Relaxed structures: PdAu3In3Sn3

One point defect at a time was put into PdAu3In3Sn3: Au-on-In antisite (next to 4 Au, 3 In and 3 Sn); In vacancy (next to 1 Au, 3 Pd and 6 Sn); Sn-on-Au antisite (next to 1 Au, 1 In and 6 Sn). The perfect cell has 30 atoms. Its lattice was held, and the atoms relaxed.

PdAu3In3Sn3 (P3m1), relaxed in r2SCAN:
{"group": "P3m1", "cell": {"a": 4.458, "c": 13.326}, "sites": [["Au", "1a", 0, 0, 0.792], ["Au", "1c", "2/3", "1/3", 0.2855], ["Au", "1c", "2/3", "1/3", 0.499], ["In", "1a", 0, 0, 0.5772], ["In", "1c", "2/3", "1/3", 0.0664], ["In", "1c", "2/3", "1/3", 0.7158], ["Pd", "1a", 0, 0, 0.9992], ["Sn", "1a", 0, 0, 0.204], ["Sn", "1b", "1/3", "2/3", 0.3949], ["Sn", "1b", "1/3", "2/3", 0.9053]]}

PdAu3In3Sn3 (P3m1), relaxed in PBEsol:
{"group": "P3m1", "cell": {"a": 4.433, "c": 13.232}, "sites": [["Au", "1a", 0, 0, 0.7925], ["Au", "1c", "2/3", "1/3", 0.286], ["Au", "1c", "2/3", "1/3", 0.4985], ["In", "1a", 0, 0, 0.5774], ["In", "1c", "2/3", "1/3", 0.0665], ["In", "1c", "2/3", "1/3", 0.7156], ["Pd", "1a", 0, 0, 0.999], ["Sn", "1a", 0, 0, 0.2044], ["Sn", "1b", "1/3", "2/3", 0.3944], ["Sn", "1b", "1/3", "2/3", 0.9049]]}

A neutral Au-on-In antisite (next to 4 Au, 3 In and 3 Sn) in PdAu3In3Sn3 (P3m1), 30-atom cell, relaxed in r2SCAN:
{"group": "P31m", "cell": {"a": 7.722, "c": 13.326}, "sites": [["Au", "1a", 0, 0, 0.1948], ["Au", "1a", 0, 0, 0.4063], ["Au", "2b", "1/3", "2/3", 0.2122], ["Au", "3c", 0, 0.3308, 0.5031], ["Au", "3c", 0, 0.338, 0.7154], ["In", "2b", "1/3", "2/3", 0.4245], ["In", "3c", 0, 0.3196, 0.2895], ["In", "3c", 0, 0.334, 0.9345], ["Pd", "1a", 0, 0, 0.9935], ["Pd", "2b", "1/3", "2/3", 0.0039], ["Sn", "1a", 0, 0, 0.7912], ["Sn", "2b", "1/3", "2/3", 0.7977], ["Sn", "3c", 0, 0.6628, 0.0959], ["Sn", "3c", 0, 0.6705, 0.6016]]}

A neutral Au-on-In antisite (next to 4 Au, 3 In and 3 Sn) in PdAu3In3Sn3 (P3m1), 30-atom cell, relaxed in PBEsol:
{"group": "P31m", "cell": {"a": 7.679, "c": 13.232}, "sites": [["Au", "1a", 0, 0, 0.1954], ["Au", "1a", 0, 0, 0.4072], ["Au", "2b", "1/3", "2/3", 0.2118], ["Au", "3c", 0, 0.3297, 0.5033], ["Au", "3c", 0, 0.338, 0.7149], ["In", "2b", "1/3", "2/3", 0.4245], ["In", "3c", 0, 0.3199, 0.2894], ["In", "3c", 0, 0.334, 0.9345], ["Pd", "1a", 0, 0, 0.9941], ["Pd", "2b", "1/3", "2/3", 0.0041], ["Sn", "1a", 0, 0, 0.791], ["Sn", "2b", "1/3", "2/3", 0.7973], ["Sn", "3c", 0, 0.663, 0.0964], ["Sn", "3c", 0, 0.6701, 0.6012]]}

A neutral In vacancy (next to 1 Au, 3 Pd and 6 Sn) in PdAu3In3Sn3 (P3m1), 30-atom cell, relaxed in r2SCAN:
{"group": "P31m", "cell": {"a": 7.722, "c": 13.326}, "sites": [["Au", "1a", 0, 0, 0.4985], ["Au", "1a", 0, 0, 0.7111], ["Au", "2b", "1/3", "2/3", 0.5015], ["Au", "2b", "1/3", "2/3", 0.7169], ["Au", "3c", 0, 0.6625, 0.2067], ["In", "1a", 0, 0, 0.2807], ["In", "2b", "1/3", "2/3", 0.282], ["In", "2b", "1/3", "2/3", 0.9334], ["In", "3c", 0, 0.6659, 0.4221], ["Pd", "3c", 0, 0.6633, 0.0018], ["Sn", "3c", 0, 0.3258, 0.0892], ["Sn", "3c", 0, 0.3374, 0.609], ["Sn", "3c", 0, 0.6815, 0.8008]]}

A neutral In vacancy (next to 1 Au, 3 Pd and 6 Sn) in PdAu3In3Sn3 (P3m1), 30-atom cell, relaxed in PBEsol:
{"group": "P31m", "cell": {"a": 7.679, "c": 13.232}, "sites": [["Au", "1a", 0, 0, 0.4983], ["Au", "1a", 0, 0, 0.7099], ["Au", "2b", "1/3", "2/3", 0.5024], ["Au", "2b", "1/3", "2/3", 0.7169], ["Au", "3c", 0, 0.6617, 0.2063], ["In", "1a", 0, 0, 0.2801], ["In", "2b", "1/3", "2/3", 0.2826], ["In", "2b", "1/3", "2/3", 0.9339], ["In", "3c", 0, 0.6658, 0.4219], ["Pd", "3c", 0, 0.6649, 0.002], ["Sn", "3c", 0, 0.3257, 0.0894], ["Sn", "3c", 0, 0.3372, 0.6086], ["Sn", "3c", 0, 0.682, 0.8007]]}

A neutral Sn-on-Au antisite (next to 1 Au, 1 In and 6 Sn) in PdAu3In3Sn3 (P3m1), 30-atom cell, relaxed in r2SCAN:
{"group": "P31m", "cell": {"a": 7.722, "c": 13.326}, "sites": [["Au", "1a", 0, 0, 0.5062], ["Au", "2b", "1/3", "2/3", 0.4946], ["Au", "2b", "1/3", "2/3", 0.712], ["Au", "3c", 0, 0.6687, 0.2089], ["In", "1a", 0, 0, 0.2856], ["In", "1a", 0, 0, 0.9492], ["In", "2b", "1/3", "2/3", 0.282], ["In", "2b", "1/3", "2/3", 0.9386], ["In", "3c", 0, 0.6711, 0.4208], ["Pd", "3c", 0, 0.6646, 0.0022], ["Sn", "1a", 0, 0, 0.7132], ["Sn", "3c", 0, 0.336, 0.0984], ["Sn", "3c", 0, 0.3526, 0.5945], ["Sn", "3c", 0, 0.6531, 0.7998]]}

A neutral Sn-on-Au antisite (next to 1 Au, 1 In and 6 Sn) in PdAu3In3Sn3 (P3m1), 30-atom cell, relaxed in PBEsol:
{"group": "P31m", "cell": {"a": 7.679, "c": 13.232}, "sites": [["Au", "1a", 0, 0, 0.5064], ["Au", "2b", "1/3", "2/3", 0.4952], ["Au", "2b", "1/3", "2/3", 0.7112], ["Au", "3c", 0, 0.6688, 0.2084], ["In", "1a", 0, 0, 0.2855], ["In", "1a", 0, 0, 0.9482], ["In", "2b", "1/3", "2/3", 0.282], ["In", "2b", "1/3", "2/3", 0.9385], ["In", "3c", 0, 0.6709, 0.4207], ["Pd", "3c", 0, 0.6648, 0.0024], ["Sn", "1a", 0, 0, 0.7135], ["Sn", "3c", 0, 0.3358, 0.0985], ["Sn", "3c", 0, 0.3514, 0.5954], ["Sn", "3c", 0, 0.6523, 0.7995]]}
